Relaxed surfaces of Nb3Al2C (P4132)

Miller indices refer to the conventional cell with roughly a = 7.1 Å. A slab's termination, or an adsorbate's site, needn't be the most stable one. Unless it was free, the lattice is the bulk crystal's, which may come from another functional.

A (110) slab (24 Al, 12 C and 36 Nb atoms), relaxed in r2SCAN:
72
Lattice="7.0952 0 0 0 10.0341 0 0 0 29.0228" pbc="T T F"
Al 3.988 2.433 7.568
Al 4.881 5.092 7.568
Nb 5.529 7.856 7.588
Nb 3.34 9.704 7.588
Al 5.913 0.636 8.116
Al 2.956 6.889 8.116
C 0.887 3.763 8.582
Nb 1.488 1.662 8.749
Nb 0.286 5.864 8.749
Nb 0.887 8.78 9.02
Nb 6.119 3.281 9.402
Nb 2.751 4.245 9.402
C 6.181 7.563 9.52
C 2.688 9.997 9.52
Nb 4.435 8.78 10.025
Nb 3.833 1.677 10.366
Nb 5.036 5.849 10.366
Al 6.572 0.719 10.711
Al 2.297 6.806 10.711
C 4.435 3.763 10.759
Al 1.264 2.51 11.463
Al 0.509 5.015 11.463
Nb 6.801 7.905 11.587
Nb 2.068 9.655 11.587
Nb 5.65 2.922 12.393
Nb 3.219 4.603 12.393
Al 4.827 0.005 12.561
Al 4.042 7.521 12.561
Al 3.047 1.806 13.262
Al 5.822 5.719 13.262
C 0.887 8.78 13.264
Nb 0.315 0.851 13.663
Nb 1.459 6.675 13.663
Nb 0.887 3.763 14.072
C 6.208 2.507 14.511
C 2.661 5.019 14.511
Nb 6.208 8.324 14.511
Nb 2.661 9.236 14.511
Nb 4.435 3.763 14.95
Nb 5.007 0.851 15.36
Nb 3.862 6.675 15.36
Al 2.274 1.806 15.761
Al 6.595 5.719 15.761
C 4.435 8.78 15.759
Al 0.494 0.005 16.461
Al 1.279 7.521 16.461
Nb 6.766 2.922 16.63
Nb 2.103 4.603 16.63
Nb 5.615 7.905 17.436
Nb 3.254 9.655 17.436
Al 4.057 2.51 17.56
Al 4.812 5.015 17.56
Al 5.845 0.719 18.312
C 0.887 3.763 18.263
Al 3.024 6.806 18.312
Nb 1.488 1.677 18.657
Nb 0.286 5.849 18.657
Nb 0.887 8.78 18.997
C 6.236 7.563 19.503
C 2.633 9.997 19.503
Nb 6.298 3.281 19.621
Nb 2.571 4.245 19.621
Nb 4.435 8.78 20.003
Nb 3.833 1.662 20.273
Nb 5.036 5.864 20.273
C 4.435 3.763 20.441
Al 6.503 0.636 20.907
Al 2.366 6.889 20.907
Nb 6.887 7.856 21.434
Nb 1.982 9.704 21.434
Al 1.333 2.433 21.455
Al 0.44 5.092 21.455

A (221) slab (40 Al, 20 C and 60 Nb atoms), relaxed in r2SCAN with the first 40 atoms held:
120
Lattice="10.0341 0 0 5.0171 15.0512 0 0 0 26.8619" pbc="T T F"
Nb 11.288 13.109 11.237
Nb 7.121 3.089 11.256
Al 7.526 5.979 11.272
Nb 4.167 9.872 11.467
Nb 10.438 6.703 11.677
C 6.271 9.198 11.657
Al 4.307 2.982 12.12
Nb 5.825 14.633 12.248
C 10.034 14.633 12.248
Al 9.324 11.233 12.377
C 11.288 5.017 12.84
Nb 5.421 7.512 12.82
Nb 9.184 4.343 13.03
Al 12.543 8.236 13.224
Nb 12.138 11.126 13.24
Nb 6.271 1.106 13.26
Al 13.253 13.852 13.303
Nb 1.7 2.927 13.431
C 7.526 2.927 13.431
Nb 3.359 5.421 13.411
Al 5.017 11.943 13.381
Nb 3.359 0.432 13.451
Al 10.034 8.961 13.481
Nb 6.271 4.748 13.602
Al 8.236 7.052 13.559
Nb 7.121 9.779 13.621
Al 7.526 12.669 13.637
Nb 9.184 1.51 13.832
C 1.254 0.836 14.022
Nb 10.438 13.393 14.042
Al 4.307 9.671 14.485
C 5.017 6.271 14.613
Nb 10.843 6.271 14.613
Al 4.307 2.871 14.742
C 11.288 11.707 15.205
Nb 5.421 14.201 15.185
Nb 9.184 11.033 15.395
Nb 7.121 2.764 15.605
Nb 6.271 7.795 15.625
Al 12.543 14.925 15.589
Al 9.259 4.705 7.544
Nb 5.844 1.271 7.709
C 10.109 1.433 7.891
C 6.272 6.601 8.346
Nb 10.288 9.186 8.285
Al 3.246 0.521 8.479
C 2.652 4.615 8.543
Nb 4.192 6.025 8.485
Al 7.532 9.86 8.455
Nb 1.272 2.976 8.572
Nb 7.093 12.785 8.641
Al 10.07 13.643 8.634
Nb 6.739 4.618 8.709
Al 3.106 8.725 8.672
Nb 8.379 2.043 8.762
Nb 8.369 7.073 8.765
Al 4.997 10.675 8.764
Al 12.604 14.315 8.839
Nb 11.29 6.32 8.868
Nb 12.19 11.386 8.982
Nb 4.211 3.214 9.142
Nb 0.547 0.063 9.317
C 6.292 2.513 9.276
Al 9.329 11.359 9.714
Nb 5.789 8.045 9.837
C 10.076 7.927 9.898
Al 9.336 4.532 10.061
Nb 5.462 0.805 10.46
C 6.264 13.36 10.451
Nb 14.182 12.675 10.653
Al 2.53 1.559 10.813
Nb 2.137 4.469 10.872
Al 3.229 7.197 10.895
Nb 11.284 9.453 10.926
Al 5.02 5.263 11.038
Nb 8.384 13.787 11.037
Al 10.046 2.258 11.13
Nb 8.354 8.789 11.074
Nb 6.712 11.271 11.054
C 12.509 11.27 11.059
Al 8.251 0.334 11.17
Al 8.227 5.503 15.689
Al 5.017 0.594 15.808
Al 10.054 3.612 15.765
Nb 3.366 7.122 15.827
C 7.483 9.643 15.8
Nb 11.728 9.619 15.803
Nb 13.37 12.115 15.793
Nb 6.266 11.46 15.941
Nb 2.153 1.397 15.988
Al 2.539 4.317 16.03
Al 8.24 13.714 15.963
Nb 9.164 8.235 16.195
C 11.271 7.522 16.401
Nb 5.49 5.04 16.469
Al 9.345 1.33 16.795
Nb 10.812 12.886 17.027
C 5.051 12.988 16.966
Al 4.297 9.558 17.142
Nb 10.505 5.829 17.474
Nb 4.279 2.641 17.632
C 6.275 3.335 17.708
Nb 7.182 9.512 17.881
Nb 8.284 3.756 18.013
Al 7.629 6.599 17.982
Nb 6.268 14.583 17.994
Nb 6.743 1.211 18.087
Al 10.012 10.236 18.092
Nb 13.39 13.838 18.11
Al 5.044 7.322 18.237
Nb 12.078 8.137 18.227
Al 8.122 12.189 18.179
C 2.605 1.312 18.308
Nb 1.304 2.913 18.256
Nb 9.179 14.933 18.348
Al 3.131 5.357 18.363
Al 12.541 11.055 18.405
C 11.268 14.304 18.539
Nb 5.276 11.724 18.574
Al 9.282 1.315 19.312

A (111) slab (24 Al, 12 C and 36 Nb atoms), relaxed in r2SCAN with the first 24 atoms held:
72
Lattice="10.0341 0 0 5.0171 8.6898 0 0 0 26.625" pbc="T T F"
Al 10.034 5.793 11.486
C 5.017 2.897 11.844
Nb 10.843 2.897 11.844
Nb 7.121 6.541 11.844
Nb 12.138 7.942 11.844
Al 0 0 12.202
Al 2.509 0.628 12.646
Al 8.236 1.858 12.646
Al 4.307 6.203 12.646
Nb 5.421 1.215 13.232
Nb 3.359 3.387 13.232
Nb 6.271 4.087 13.232
C 11.288 3.621 13.892
Nb 9.184 4.321 13.892
C 7.526 5.793 13.892
Nb 11.734 5.793 13.892
Nb 9.184 7.266 13.892
C 11.288 7.966 13.892
Nb 10.438 1.682 14.552
Nb 6.271 7.499 14.552
Nb 13.393 8.199 14.552
Al 3.219 1.038 15.139
Al 7.526 2.268 15.139
Al 4.307 5.383 15.139
Al 0 0 7.482
Nb 7.256 0.777 7.911
Nb 2.062 2.017 7.911
Nb 5.733 5.896 7.911
Al 5.017 2.897 8.08
C 10.034 5.793 8.106
Al 4.297 0.397 8.493
Al 7.542 3.523 8.493
Al 3.212 4.77 8.493
Nb 10.538 4.119 9.144
Nb 8.332 6.194 9.144
Nb 11.232 7.066 9.144
Nb 1.707 0.003 9.794
C 7.527 0.015 9.799
Nb 9.178 1.476 9.794
C 1.266 2.164 9.799
C 6.258 6.511 9.799
Nb 4.166 7.21 9.794
Nb 6.252 1.707 10.469
Nb 3.369 2.422 10.469
Nb 5.43 4.561 10.469
Al 8.238 3.924 11.015
Al 12.551 5.172 11.015
Al 9.314 8.284 11.015
Al 5.017 2.897 15.54
Nb 5.828 0.028 15.921
Nb 2.127 3.628 15.921
Nb 7.095 5.033 15.921
C 0 0 16.03
Al 10.034 5.793 16.316
Al 9.326 3.324 16.696
Al 12.526 6.415 16.696
Al 8.25 7.641 16.696
Nb 8.314 0.406 17.432
Nb 1.212 1.287 17.432
Nb 5.526 6.997 17.432
Nb 4.091 1.505 17.822
Nb 6.686 2.79 17.822
Nb 4.275 4.395 17.822
C 6.183 0.766 18.125
C 2.589 2.952 18.125
C 6.279 4.972 18.125
Nb 11.318 4.455 18.523
Nb 8.233 5.351 18.523
Nb 10.552 7.574 18.523
Al 9.224 2.688 19.13
Al 13.128 6.644 19.13
Al 7.75 8.047 19.13

A (211) slab (32 Al, 16 C and 48 Nb atoms), relaxed in r2SCAN:
96
Lattice="10.0341 0 0 0 12.2893 0 0 0 26.3183" pbc="T T F"
Nb 8.201 10.63 7.63
Al 9.2 1.213 7.731
Nb 7.126 3.134 7.782
Nb 1.226 11.596 7.899
C 6.222 10.758 7.992
Al 9.987 3.804 8.142
Nb 5.452 8.571 8.252
Al 8.202 7.949 8.419
Nb 4.26 11.334 8.506
C 2.58 0.507 8.69
Al 2.542 4.274 8.719
Al 2.584 9.061 8.675
Nb 6.698 0.468 8.902
C 5.169 6.632 8.891
Nb 0.796 6.679 8.904
Al 8.236 5.399 9.192
Nb 4.116 1.811 9.348
Al 0.045 9.493 9.441
C 6.225 2.555 9.493
Nb 5.499 4.672 9.558
Nb 1.24 1.845 9.891
Al 9.322 11.984 9.868
Nb 3.362 6.671 10.138
Nb 7.073 10.102 10.087
Nb 8.353 2.559 10.231
Nb 2.126 11.391 10.521
Nb 6.311 7.321 10.631
Al 4.286 9.484 10.668
Nb 0.388 4.588 10.941
C 1.262 6.634 10.927
Al 5.007 11.989 11.111
Al 3.212 3.814 11.224
Nb 9.189 7.34 11.236
Al 7.527 0.161 11.745
C 0.036 2.538 11.662
Nb 5.818 2.538 11.662
Al 7.538 4.97 11.714
Nb 1.707 8.71 11.683
C 7.559 8.717 11.755
Al 3.207 1.321 12.083
Al 5.003 5.398 12.321
Nb 9.19 10.097 12.258
Nb 0.398 0.521 12.457
C 1.251 10.735 12.464
Nb 2.098 5.996 12.847
Al 4.31 7.89 12.753
Nb 6.281 10.09 12.94
Nb 8.379 2.579 13.163
Nb 3.362 10.735 13.155
Nb 1.264 3.224 13.378
Nb 7.115 7.317 13.471
Al 9.327 5.423 13.565
Nb 5.415 0.504 13.861
C 6.268 2.579 13.854
Al 10.02 7.916 13.997
Nb 4.173 3.217 14.061
Al 8.225 11.993 14.235
Al 2.51 0.863 14.573
C 2.542 4.597 14.563
Nb 6.724 4.603 14.635
Al 2.521 8.343 14.605
Nb 0.801 10.775 14.656
C 5.053 10.776 14.656
Nb 4.172 5.974 15.082
Al 8.229 9.5 15.094
Al 10.024 1.324 15.208
C 6.279 6.68 15.392
Nb 5.405 8.726 15.377
Al 9.303 3.829 15.65
Nb 1.294 5.992 15.687
Nb 7.143 1.922 15.797
Nb 3.336 10.755 16.088
Nb 2.056 3.212 16.231
Nb 8.379 6.642 16.18
Nb 6.257 11.468 16.427
Al 4.305 1.33 16.45
Nb 0.481 8.641 16.76
C 1.208 10.758 16.825
Al 5.062 3.82 16.877
Nb 9.133 11.502 16.971
Al 3.219 7.914 17.127
Nb 1.681 0.556 17.416
Nb 5.813 6.634 17.414
C 0.152 6.682 17.427
C 7.597 0.517 17.629
Al 7.601 4.252 17.643
Al 7.559 9.04 17.6
Nb 9.277 1.98 17.812
Al 3.185 5.364 17.9
Nb 0.435 4.742 18.066
Al 4.97 9.509 18.177
C 1.205 2.556 18.327
Nb 6.243 1.718 18.42
Nb 2.109 10.18 18.537
Al 4.183 12.101 18.587
Nb 3.183 2.683 18.689

A (210) slab (32 Al, 16 C and 48 Nb atoms), relaxed in r2SCAN:
96
Lattice="7.0952 0 0 0 15.8654 0 0 0 27.243" pbc="T T F"
Al 4.877 4.219 7.518
Nb 1.481 0.478 7.594
C 2.899 14.813 7.659
Nb 4.198 13.341 7.794
C 0.93 2.531 7.874
Al 2.17 11.258 7.898
Al 0.552 9.244 7.996
Nb 5.65 6.858 8.264
Al 3.019 5.77 8.537
Nb 6.133 1.953 8.696
Nb 0.29 4.551 8.766
Nb 2.708 2.81 8.923
Nb 3.333 8.662 8.869
Al 6.496 14.937 8.894
Nb 6.762 12.045 9.12
Nb 3.827 0.15 9.156
Nb 1.998 13.671 9.441
Al 4.021 11.31 9.792
Al 5.864 9.378 9.855
C 6.244 5.982 10.046
Nb 0.977 7.263 9.969
C 4.438 2.028 10.06
Al 1.195 0.531 10.312
Nb 5.056 4.096 10.358
Al 4.79 13.693 10.542
Nb 1.47 10.132 10.614
C 2.711 8.309 10.847
C 0.883 12.275 10.824
Nb 4.467 6.988 10.9
Al 2.315 4.871 10.959
Al 0.508 2.94 11.119
Nb 5.636 0.671 11.369
Al 3.017 15.184 11.809
Nb 3.217 2.259 11.882
Nb 6.195 11.471 11.906
Nb 0.291 14.157 11.887
Nb 6.812 5.651 12.147
Nb 3.888 9.644 12.176
Nb 2.624 12.32 12.175
Al 6.618 8.604 12.253
Nb 2.101 7.281 12.692
Al 4.045 4.986 12.948
Al 5.815 3.052 13.058
Nb 0.866 0.931 13.183
C 4.424 11.512 13.23
C 6.188 15.465 13.23
Al 1.291 10.089 13.505
Nb 4.995 13.626 13.509
Nb 1.448 3.826 13.734
Al 4.839 7.363 13.738
C 2.64 1.987 14.013
C 0.876 5.94 14.013
Nb 4.414 0.655 14.06
Al 2.268 14.4 14.185
Al 0.498 12.466 14.295
Nb 5.649 10.171 14.551
Al 3.07 8.848 14.99
Nb 6.171 5.132 15.068
Nb 0.34 7.808 15.067
Nb 3.264 11.801 15.096
Nb 2.647 5.981 15.337
Al 6.564 2.268 15.434
Nb 3.838 3.295 15.356
Nb 6.765 15.193 15.361
Nb 2.088 0.915 15.874
Al 4.056 14.512 16.124
Nb 0.919 10.464 16.343
Al 5.863 12.581 16.284
C 4.431 5.177 16.419
C 6.258 9.143 16.396
Nb 5.018 7.32 16.629
Al 1.242 3.759 16.701
Al 4.742 1.055 16.931
Nb 1.509 13.356 16.885
C 2.696 11.47 17.197
C 0.89 15.424 17.183
Nb 4.524 10.189 17.274
Al 2.317 8.073 17.388
Al 0.473 6.142 17.451
Nb 5.546 3.781 17.802
Nb 0.279 1.436 18.087
Nb 3.215 5.407 18.123
Al 2.949 2.515 18.349
Nb 6.255 14.642 18.32
Nb 6.88 8.79 18.374
Nb 3.837 12.901 18.477
Nb 2.586 15.499 18.547
Al 6.567 11.682 18.706
Nb 2.103 10.594 18.98
Al 4.1 8.208 19.247
Al 5.717 6.194 19.345
Nb 0.65 4.111 19.449
C 4.477 14.921 19.369
Nb 5.029 1.109 19.649
C 6.446 2.639 19.584
Al 1.329 13.233 19.725

A (310) slab (40 Al, 20 C and 60 Nb atoms), relaxed in r2SCAN:
120
Lattice="7.0952 0 0 0 22.437 0 0 0 26.147" pbc="T T F"
Al 4.919 19.416 7.531
C 6.18 4.896 8.094
Nb 6.645 11.325 8.123
Nb 5.14 3.189 8.165
Al 6.557 14.058 8.239
Nb 0.743 6.27 8.293
Al 5.948 8.503 8.292
Nb 6.034 16.991 8.345
Al 4.003 10.366 8.51
Nb 3.858 15.087 8.599
C 0.847 17.506 8.603
Nb 5.561 22.075 8.645
Al 0.491 1.786 8.662
Al 2.364 3.849 8.701
Nb 2.084 12.631 8.677
Al 2.966 20.791 8.731
Nb 2.846 17.823 8.761
Nb 0.264 19.601 8.915
Nb 4.408 6.008 8.972
C 2.647 7.28 8.997
Nb 1.47 9.074 9.196
Nb 3.318 1.202 9.465
Al 1.282 15.468 9.517
C 0.92 11.184 9.674
Al 4.793 12.652 9.69
C 4.456 16.801 9.74
Nb 6.753 4.443 10.155
C 6.172 20.824 10.239
Nb 5.04 18.876 10.345
Nb 0.915 22.068 10.416
Al 5.844 1.765 10.582
Al 6.578 7.365 10.558
Nb 3.873 8.352 10.608
Al 4.039 3.699 10.736
Nb 6.221 10.249 10.659
Nb 2.064 5.989 10.808
Nb 5.65 15.3 10.795
Al 0.52 17.594 10.859
Nb 0.302 12.921 10.992
Al 2.988 13.961 11.047
Al 2.324 19.566 11.029
Nb 2.623 11.033 11.053
Nb 4.446 21.675 11.273
C 2.675 0.539 11.394
Nb 1.481 2.418 11.374
Nb 3.228 16.825 11.556
C 0.936 4.49 11.94
Al 4.822 5.922 11.868
C 4.403 10.09 11.937
Al 1.271 8.635 12.009
Nb 6.808 20.158 12.277
C 6.207 14.017 12.516
Nb 5.005 12.151 12.574
Nb 0.894 15.36 12.654
Al 6.606 0.641 12.837
Al 5.834 17.447 12.827
Nb 3.869 1.684 12.877
Nb 6.24 3.534 12.893
Al 4.054 19.392 13.01
Nb 5.628 8.589 13.053
Al 0.507 10.898 13.137
Nb 2.08 21.701 13.094
Nb 2.692 4.319 13.254
Nb 0.321 6.169 13.27
Al 3.058 7.212 13.31
Al 2.286 12.843 13.32
Nb 4.441 14.93 13.493
C 2.659 16.273 13.631
Nb 1.458 18.139 13.573
Nb 3.26 10.132 13.87
Al 4.819 21.655 14.138
C 4.483 3.363 14.207
C 0.855 20.2 14.21
Al 1.274 1.931 14.279
Nb 6.775 13.465 14.591
Nb 5.029 5.435 14.773
C 6.222 7.314 14.753
Nb 0.898 8.615 14.874
Al 5.872 10.724 15.118
Al 6.535 16.329 15.1
Nb 6.17 19.257 15.094
Nb 3.849 17.369 15.155
Nb 5.612 1.864 15.339
Al 4.068 12.696 15.288
Al 0.491 4.154 15.411
Nb 2.103 14.99 15.352
Nb 2.673 20.041 15.488
Nb 0.325 21.938 15.539
Al 3.03 0.488 15.589
Al 2.296 6.088 15.565
Nb 4.462 8.222 15.731
Nb 1.492 11.414 15.802
C 2.624 9.466 15.908
Nb 3.205 3.41 15.992
C 0.909 13.489 16.407
Al 1.245 17.638 16.457
C 4.468 19.106 16.473
Al 4.829 14.822 16.63
Nb 6.865 6.651 16.682
Nb 5.017 21.216 16.951
C 6.194 0.573 17.15
Nb 0.86 1.845 17.175
Nb 3.811 10.689 17.232
Al 5.911 4.004 17.446
Al 6.513 9.499 17.416
Nb 6.394 12.467 17.386
Al 4.038 6.067 17.485
Nb 2.013 8.215 17.502
C 4.394 12.784 17.544
Nb 0.31 15.203 17.548
Nb 5.632 17.659 17.47
Al 0.456 19.924 17.637
Nb 2.487 13.299 17.802
Nb 4.291 1.583 17.854
Al 3.01 16.232 17.908
Al 2.4 21.787 17.855
Nb 1.593 4.664 17.982
Nb 3.098 18.965 18.024
C 2.632 2.957 18.053
Al 1.371 10.874 18.616

A (111) slab (48 Al, 24 C and 72 Nb atoms), relaxed in r2SCAN:
144
Lattice="10.0341 0 0 0 17.3797 0 0 0 27.0693" pbc="T T F"
Nb 0.757 4.327 7.484
Nb 8.396 5.865 7.496
Nb 0.878 7.18 7.498
C 8.702 3.821 7.57
C 2.363 5.62 7.561
C 8.991 7.936 7.562
Nb 4.737 1.261 8.239
Nb 6.653 3.423 8.189
Nb 3.713 3.998 8.176
Nb 9.679 9.914 8.185
Nb 1.525 12.175 8.231
Nb 8.806 12.675 8.258
Al 1.886 1.807 8.498
Al 5.709 6.15 8.533
Al 2.49 9.416 8.497
Al 7.504 0.676 8.603
Al 6.877 10.551 8.603
Al 0.611 14.85 8.595
Al 0.011 -0.001 9.087
Al 5.007 8.703 9.094
Nb 9.226 2.81 9.425
Nb 2.993 6.572 9.403
Nb 7.865 7.989 9.423
C 5.005 2.872 9.516
Nb 4.176 11.489 9.485
C 0.006 11.592 9.549
Nb 8.027 15.266 9.5
Nb 2.832 16.709 9.492
Al 5.008 14.486 9.744
Al 0.008 5.792 9.852
Al 1.78 3.878 10.224
Al 7.505 5.197 10.243
Al 0.767 8.288 10.229
Al 6.804 12.652 10.198
Al 2.52 13.867 10.184
Al 5.715 16.951 10.206
Nb 6.691 2.406 10.847
Nb 4.622 4.58 10.807
Nb 8.774 10.385 10.845
Nb 1.651 11.087 10.85
Nb 3.755 1.709 10.867
Nb 9.631 13.274 10.89
Nb 8.335 0.006 11.471
Nb 0.855 1.46 11.489
C 8.789 2.176 11.493
C 3.76 6.511 11.483
Nb 5.853 7.217 11.491
Nb 3.327 8.699 11.484
C 7.523 8.682 11.493
Nb 5.876 10.16 11.47
C 3.759 10.881 11.474
C 8.763 15.202 11.484
Nb 0.847 15.907 11.463
C 2.528 17.372 11.485
Nb 9.629 4.106 12.145
Nb 1.669 6.287 12.143
Nb 8.778 6.992 12.149
Nb 4.622 12.814 12.132
Nb 6.658 14.975 12.139
Nb 3.768 15.655 12.136
Al 5.725 0.398 12.732
Al 2.506 3.535 12.735
Al 6.823 4.752 12.742
Al 0.706 9.092 12.739
Al 7.517 12.221 12.733
Al 1.814 13.451 12.726
Al 5.016 2.891 13.201
Al 0.004 11.592 13.212
Nb 2.919 0.737 13.539
Nb 7.934 2.147 13.533
C 0.007 5.793 13.535
Nb 4.205 5.793 13.535
Nb 7.934 9.439 13.536
Nb 2.919 10.849 13.53
C 5.012 14.483 13.535
Nb 9.216 14.483 13.535
Al 5.016 8.695 13.868
Al 0.004 17.375 13.857
Al 0.706 2.494 14.331
Al 6.823 6.834 14.328
Al 2.506 8.052 14.334
Al 5.725 11.188 14.337
Al 1.814 15.515 14.343
Al 7.517 16.745 14.337
Nb 8.778 4.595 14.92
Nb 1.669 5.3 14.926
Nb 9.629 7.481 14.924
Nb 3.768 13.311 14.933
Nb 6.658 13.991 14.93
Nb 4.622 16.152 14.937
C 3.759 0.706 15.595
Nb 5.876 1.426 15.599
Nb 3.327 2.888 15.586
C 7.523 2.905 15.576
Nb 5.853 4.369 15.578
C 3.76 5.075 15.586
C 8.789 9.411 15.576
Nb 0.855 10.126 15.581
C 2.528 11.594 15.585
Nb 8.335 11.58 15.598
Nb 0.847 13.059 15.606
C 8.763 13.764 15.586
Nb 1.651 0.499 16.219
Nb 8.774 1.201 16.225
Nb 6.691 9.18 16.222
Nb 3.755 9.877 16.202
Nb 9.631 15.692 16.179
Nb 4.622 7.006 16.262
Al 0.767 3.299 16.841
Al 7.505 6.389 16.826
Al 1.78 7.708 16.846
Al 5.715 12.015 16.863
Al 2.52 15.099 16.886
Al 6.804 16.314 16.871
Al 0.008 5.794 17.218
Al 5.008 14.48 17.326
C 0.006 17.374 17.52
Nb 4.176 0.098 17.584
Nb 7.865 3.598 17.647
C 5.005 8.714 17.553
Nb 9.226 8.776 17.645
Nb 2.832 12.257 17.577
Nb 8.027 13.7 17.569
Nb 2.993 5.014 17.666
Al 5.007 2.884 17.975
Al 0.011 11.588 17.982
Al 6.877 1.035 18.467
Al 5.709 5.436 18.536
Al 7.504 10.911 18.466
Al 0.611 14.116 18.475
Al 2.49 2.171 18.573
Al 1.886 9.779 18.571
Nb 4.737 10.325 18.831
Nb 8.806 16.291 18.812
Nb 1.525 16.791 18.838
Nb 9.679 1.672 18.884
Nb 3.713 7.589 18.894
Nb 6.653 8.164 18.88
C 8.991 3.65 19.507
C 2.363 5.966 19.508
C 8.702 7.765 19.499
Nb 0.878 4.406 19.572
Nb 8.396 5.721 19.574
Nb 0.757 7.26 19.586
